Relaxed point defects in LaYO4 (Cm)

Each is one defect in a periodic cell, named by the atoms that it adds and removes. Nearby atoms may have rearranged, and its site needn't be the most stable one. Unless it was free, the lattice is the bulk crystal's, which may come from another functional.

Sb in place of one O atom (La9O35SbY9, charge -1), loosely relaxed in r2SCAN:
54
Lattice="5.7692 3.9813 6.3897 4.2204 -5.9719 -6.4053 4.2204 5.9719 -6.4053" pbc="T T T"
O 8.358 0.022 -10.399
Y 7.375 2.023 -9.882
O 9.664 2.154 -8.8
O 6.487 0.015 -8.681
O 5.28 0.065 -7.793
O 8.587 2.006 -7.785
O 5.26 3.878 -7.83
O 5.218 -3.962 -7.731
La 10.929 1.923 -6.452
La 4.24 -1.93 -6.408
La 7.668 -0.023 -6.44
La 7.624 3.968 -6.446
La 4.478 1.961 -6.001
O 6.5 -1.928 -5.794
O 9.889 3.958 -5.782
O 6.73 1.932 -5.658
O 9.802 0.001 -5.556
O 7.522 3.963 -4.055
O 4.226 -1.958 -3.986
O 10.914 5.991 -3.977
O 7.56 -0.034 -3.871
O 10.905 1.985 -3.915
O 4.281 1.916 -3.749
Y 6.284 5.972 -3.648
Y 6.455 -1.98 -3.499
Y 9.857 3.922 -3.532
Y 3.124 -0.033 -3.393
Y 9.794 -0.007 -3.407
Y 6.594 1.972 -3.369
Y 3.117 3.983 -3.381
O 5.49 3.85 -2.37
O 2.263 -2 -2.291
O 8.868 -2.007 -2.326
O 2.169 1.988 -2.263
O 8.872 2.002 -2.301
O 5.584 -0.036 -2.233
Sb 8.54 6.013 -1.905
O 6.573 5.993 -1.476
O 7.691 -2.02 -1.403
O 4.392 3.965 -1.372
O 4.384 -0.013 -1.34
O 7.73 2.018 -1.328
La 3.352 2.015 -0.068
La 6.719 4.068 -0.054
La 9.935 9.895 -0.094
La 6.702 -0.001 -0.015
O 2.211 -0.017 0.508
O 8.966 0.012 0.615
O 5.65 2.029 0.593
O 8.967 4.009 0.789
O 9.005 7.913 0.818
O 3.267 2.053 2.286
O 6.684 3.99 2.485
Y 5.601 2.075 2.835

Sb in place of one O atom (La9O35SbY9, charge +1), loosely relaxed in r2SCAN:
54
Lattice="5.7692 3.9813 6.3897 4.2204 -5.9719 -6.4053 4.2204 5.9719 -6.4053" pbc="T T T"
O 8.334 -0.035 -10.363
Y 7.436 2.083 -10.128
O 6.502 0.001 -8.768
O 9.734 2.153 -8.718
Y 9.367 -0.028 -8.449
O 5.325 -4.046 -7.921
O 5.29 0.024 -7.863
O 8.493 2.009 -7.902
O 5.347 4.022 -7.909
La 7.7 4.065 -6.67
La 10.971 1.993 -6.43
La 7.24 0.034 -6.211
O 9.933 4.017 -5.905
O 6.558 -2.109 -5.818
O 9.486 -0.006 -5.803
O 6.466 2.138 -5.842
O 6.69 5.969 -5.704
O 11.19 5.986 -4.348
O 4.357 -1.952 -4.073
O 10.943 1.896 -4.058
O 7.814 4.003 -4.12
O 4.321 1.969 -4.049
O 7.272 0.007 -3.819
Y 10.073 4.043 -3.66
Sb 7.345 5.967 -3.678
Y 6.553 -2.142 -3.591
Y 6.519 2.164 -3.608
Y 3.111 3.831 -3.621
Y 3.295 0.027 -3.523
Y 9.755 -0.038 -3.541
O 9.159 5.975 -2.866
O 2.265 -1.991 -2.476
O 8.928 1.978 -2.467
O 8.939 -2 -2.408
O 2.293 1.956 -2.412
O 5.528 3.768 -2.24
O 7.737 -2.058 -1.52
O 4.513 -0.014 -1.514
O 7.747 2.041 -1.55
O 4.247 3.945 -1.501
O 7.307 5.979 -1.065
La 6.756 -0.004 -0.316
La 3.501 1.9 -0.252
La 9.901 5.996 -0.314
La 10.078 1.972 -0.212
La 0.138 -0.025 -0.072
La 6.821 3.986 0.016
O 9.13 -0.022 0.412
O 5.727 1.967 0.499
O 9.088 3.981 0.538
O 9.013 7.966 0.543
O 3.584 1.965 2.298
O 6.776 4.054 2.356
Y 5.841 1.967 2.749

Sb in place of one O atom (La9O35SbY9, charge +3), loosely relaxed in r2SCAN:
54
Lattice="5.7692 3.9813 6.3897 4.2204 -5.9719 -6.4053 4.2204 5.9719 -6.4053" pbc="T T T"
O 8.169 -0.058 -10.536
Y 7.406 2.184 -10.177
O 6.531 -0.002 -8.807
O 9.573 2.15 -8.811
Y 9.004 -0.032 -8.635
O 5.339 -4.074 -7.894
O 8.43 2.028 -7.859
O 5.43 -0.026 -7.788
O 5.426 4.125 -7.848
La 4.388 2.004 -6.624
La 7.726 4.1 -6.623
La 10.906 1.968 -6.539
La 7.355 -0.018 -6.099
O 9.639 -0.022 -5.878
O 9.959 3.962 -5.878
O 6.623 2.148 -5.752
O 6.596 -2.148 -5.729
O 6.678 5.96 -5.321
O 11.147 6.038 -4.379
O 4.333 -1.881 -4.121
O 4.378 1.908 -4.102
O 10.948 1.872 -4.113
O 7.869 4.064 -3.905
O 7.298 -0.009 -3.788
Y 3.098 3.704 -3.7
Y 3.276 0.036 -3.56
Y 10.207 3.992 -3.623
Sb 7.658 5.968 -3.573
Y 6.51 -2.134 -3.532
Y 9.823 -0.047 -3.533
Y 6.549 2.15 -3.537
O 9.354 5.978 -2.637
O 2.296 -1.947 -2.457
O 8.943 1.966 -2.465
O 8.936 -1.987 -2.412
O 2.286 1.921 -2.407
O 5.378 3.777 -2.328
O 6.891 5.968 -1.81
O 7.754 -2.048 -1.502
O 7.772 2.04 -1.535
O 4.151 3.909 -1.49
O 4.442 -0.003 -1.435
La 6.728 0.021 -0.302
La 3.459 1.88 -0.204
La 10.094 2.01 -0.218
La 6.779 4.003 -0.097
O 9.107 0.022 0.391
O 9.028 4.047 0.444
O 8.944 7.843 0.447
O 5.693 2.05 0.513
O 6.793 4.06 2.296
O 3.602 1.91 2.512
Y 5.912 2.055 2.79
La 5.824 3.946 6.303

Sb in place of one O atom (La9O35SbY9, charge +2, atomic moments summing to 0.8 μB), loosely relaxed in r2SCAN:
54
Lattice="5.7692 3.9813 6.3897 4.2204 -5.9719 -6.4053 4.2204 5.9719 -6.4053" pbc="T T T"
O 8.239 -0.052 -10.484
Y 7.42 2.142 -10.159
O 6.546 -0.008 -8.796
O 9.647 2.145 -8.781
Y 9.159 -0.036 -8.584
O 5.341 -4.056 -7.902
O 8.468 2.017 -7.874
O 5.389 4.057 -7.879
O 5.392 -0.001 -7.824
La 7.712 4.09 -6.639
La 10.924 1.976 -6.488
La 7.32 0.005 -6.156
O 9.945 3.984 -5.876
O 6.589 -2.128 -5.762
O 9.583 -0.017 -5.804
O 6.556 2.139 -5.789
O 6.687 5.959 -5.578
O 11.169 6.013 -4.357
O 4.347 -1.911 -4.102
O 4.35 1.936 -4.089
O 10.943 1.888 -4.085
O 7.829 4.046 -3.982
O 7.304 -0.004 -3.807
Y 3.096 3.761 -3.663
Y 6.537 2.15 -3.562
Y 10.15 4.03 -3.629
Y 6.531 -2.135 -3.549
Y 3.289 0.027 -3.544
Y 9.798 -0.045 -3.519
Sb 7.462 5.963 -3.537
O 9.255 5.97 -2.745
O 2.288 -1.967 -2.463
O 8.935 1.977 -2.457
O 8.937 -2 -2.399
O 2.297 1.933 -2.407
O 5.453 3.772 -2.292
O 7.742 -2.054 -1.503
O 4.493 -0.011 -1.482
O 7.757 2.041 -1.535
O 4.203 3.919 -1.494
O 7.056 5.972 -1.478
La 6.754 0.005 -0.3
La 10.081 5.982 -0.258
La 3.477 1.88 -0.216
La 10.096 1.997 -0.213
La 0.108 -0.031 -0.07
La 6.775 3.996 -0.038
O 9.129 0.011 0.399
O 5.708 2.009 0.514
O 9.041 4.024 0.479
O 8.971 7.879 0.484
O 6.787 4.048 2.333
O 3.574 1.917 2.435
Y 5.873 2 2.776

Sb in place of one O atom (La9O35SbY9, atomic moments summing to 0.7 μB), loosely relaxed in r2SCAN:
54
Lattice="5.7692 3.9813 6.3897 4.2204 -5.9719 -6.4053 4.2204 5.9719 -6.4053" pbc="T T T"
O 8.283 -0.12 -10.404
Y 7.18 -2.011 -9.78
Y 7.548 1.946 -9.774
O 6.405 -0.015 -8.637
O 5.196 0.078 -7.768
O 5.219 3.899 -7.776
O 5.148 -3.998 -7.716
O 8.537 2.011 -7.626
La 7.541 0.075 -6.459
La 7.54 3.859 -6.487
La 14.041 3.922 -6.512
La 4.192 1.978 -6.271
La 10.606 2.125 -6.134
O 6.296 5.857 -5.901
O 6.507 -1.991 -5.688
O 6.38 1.947 -5.661
O 9.785 0.028 -5.65
O 9.749 4.152 -5.611
O 7.457 3.824 -4.037
O 8.463 6.509 -3.999
O 4.162 -1.924 -3.861
O 7.506 0.082 -3.914
O 4.165 2.043 -3.86
O 11.146 5.996 -3.899
O 10.725 2.054 -3.805
Y 6.187 5.573 -3.748
O 6.37 -4.012 -3.603
Y 6.309 -1.765 -3.452
Y 9.692 0.044 -3.394
Y 3.128 0.113 -3.358
Y 6.422 1.98 -3.394
Y 9.604 4.234 -3.345
O 8.655 -1.955 -2.383
O 2.207 -1.936 -2.267
O 5.469 0.077 -2.202
O 8.806 2.053 -2.222
O 5.479 3.951 -2.234
Sb 7.866 7.247 -2.24
O 2.192 2.027 -2.099
O 8.281 5.3 -1.639
O 7.515 -1.96 -1.403
O 4.304 0.049 -1.274
O 7.632 2.018 -1.29
O 4.284 3.967 -1.344
La 6.703 4.103 -0.065
La 9.981 2.015 -0.005
La 6.663 0.065 0.052
La 3.278 1.92 0.19
O 8.974 -0.004 0.625
O 5.654 2.132 0.633
O 8.721 7.897 0.708
O 8.932 3.978 0.788
O 6.71 4.12 2.516
Y 6.096 2.023 2.808
